Sc4SeS2 (R-3m)

Sc4SeS2 was derived from Bi4SeS2 (R-3m; itself a constructed crystal) by replacing Bi by Sb, then replacing Sb by Sc.

How was it computed?
Our DFT code relaxed the cell in r2SCAN+rVV10, with our DFT code's soft PAW datasets, plane waves to 500 eV, Gaussian smearing of 0.1 eV. A copy was also relaxed with rVV10 (our DFT code) and rev-vdW-DF2 (VASP).

Computing times, on virtual CPUs of a shared AMD EPYC server
Method | k-points | One run
r2SCAN+rVV10 (our DFT code) | 9×9×9 | 56 s on 1 CPU
rVV10 (our DFT code) | 9×9×9 | 34 s on 1 CPU
rev-vdW-DF2 (VASP) | 9×9×9 | not given
HISS (our DFT code) | 5×5×5 | 54 s on 2 CPUs
HSE06 (VASP) | 5×5×5 | not given
One run is the wall time to compute the 7-atom cell from scratch, at fixed geometry with those k-points, plus any analysis of its bands, orbitals and charges, which differs between methods.

The formation energy's elemental references include the S8 molecule. The density of states is a broadened average over interpolated bands, and can be 20% or more from the value at the Fermi level itself.

What does the calculation predict?
Property | Method and value
Formation energy (eV/atom) | r2SCAN+rVV10 gives −1.814, rVV10 gives −1.588, rev-vdW-DF2 gives −1.662
Volume per atom (Å³) | r2SCAN+rVV10 gives 19.61, rVV10 gives 20.14, rev-vdW-DF2 gives 19.52
Bulk modulus (GPa) | r2SCAN+rVV10 gives 89, rVV10 gives 81
Density of states at E_F (states/eV per atom) | r2SCAN+rVV10 gives 0.51, rVV10 gives 0.60, rev-vdW-DF2 gives 0.59
Shear modulus (GPa) | r2SCAN+rVV10 gives 47, rVV10 gives 43
Highest phonon at Γ (cm⁻¹) | rVV10 gives 322

It has no band gap in r2SCAN+rVV10, and the states at the Fermi level are mainly Sc d.

What is known of its stability?
At 0 K, rVV10 finds no imaginary vibration at the zone centre.

Where are the atoms?
Trigonal, R-3m (No. 166, hexagonal axes), with a = 3.653 Å, c = 35.637 Å
S 6c (0, 0, 0.4223)
Se 3a (0, 0, 0)
Sc 6c (0, 0, 0.1302), 6c (0, 0, 0.2842)